Relaxed crystal structures

CaCu2Si2 (I4/mmm), relaxed in PBE:
{"group": "I4/mmm", "cell": {"a": 4.075, "c": 9.874}, "sites": [["Ca", "2a", 0, 0, 0], ["Cu", "4d", 0, 0.5, 0.25], ["Si", "4e", 0, 0, 0.3797]]}

ScFe2Si2 (I4/mmm), relaxed in PBE:
{"group": "I4/mmm", "cell": {"a": 3.809, "c": 9.629}, "sites": [["Sc", "2a", 0, 0, 0], ["Fe", "4d", 0, 0.5, 0.25], ["Si", "4e", 0, 0, 0.3756]]}

KNa4 (I4/mmm), relaxed in PBE:
{"group": "I4/mmm", "cell": {"a": 5.191, "c": 17.109}, "sites": [["K", "2a", 0, 0, 0], ["Na", "4d", 0, 0.5, 0.25], ["Na", "4e", 0, 0, 0.3965]]}

Li4Ba (I4/mmm), relaxed in PBE:
{"group": "I4/mmm", "cell": {"a": 5.154, "c": 11.557}, "sites": [["Ba", "2a", 0, 0, 0], ["Li", "4d", 0, 0.5, 0.25], ["Li", "4e", 0, 0, 0.37]]}

Na2Li2Ba (I4/mmm), relaxed in PBE:
{"group": "I4/mmm", "cell": {"a": 5.189, "c": 13.788}, "sites": [["Ba", "2a", 0, 0, 0], ["Na", "4d", 0, 0.5, 0.25], ["Li", "4e", 0, 0, 0.3953]]}

Li2BaMg2 (I4/mmm), relaxed in PBE:
{"group": "I4/mmm", "cell": {"a": 5.36, "c": 10.701}, "sites": [["Ba", "2a", 0, 0, 0], ["Li", "4d", 0, 0.5, 0.25], ["Mg", "4e", 0, 0, 0.3581]]}
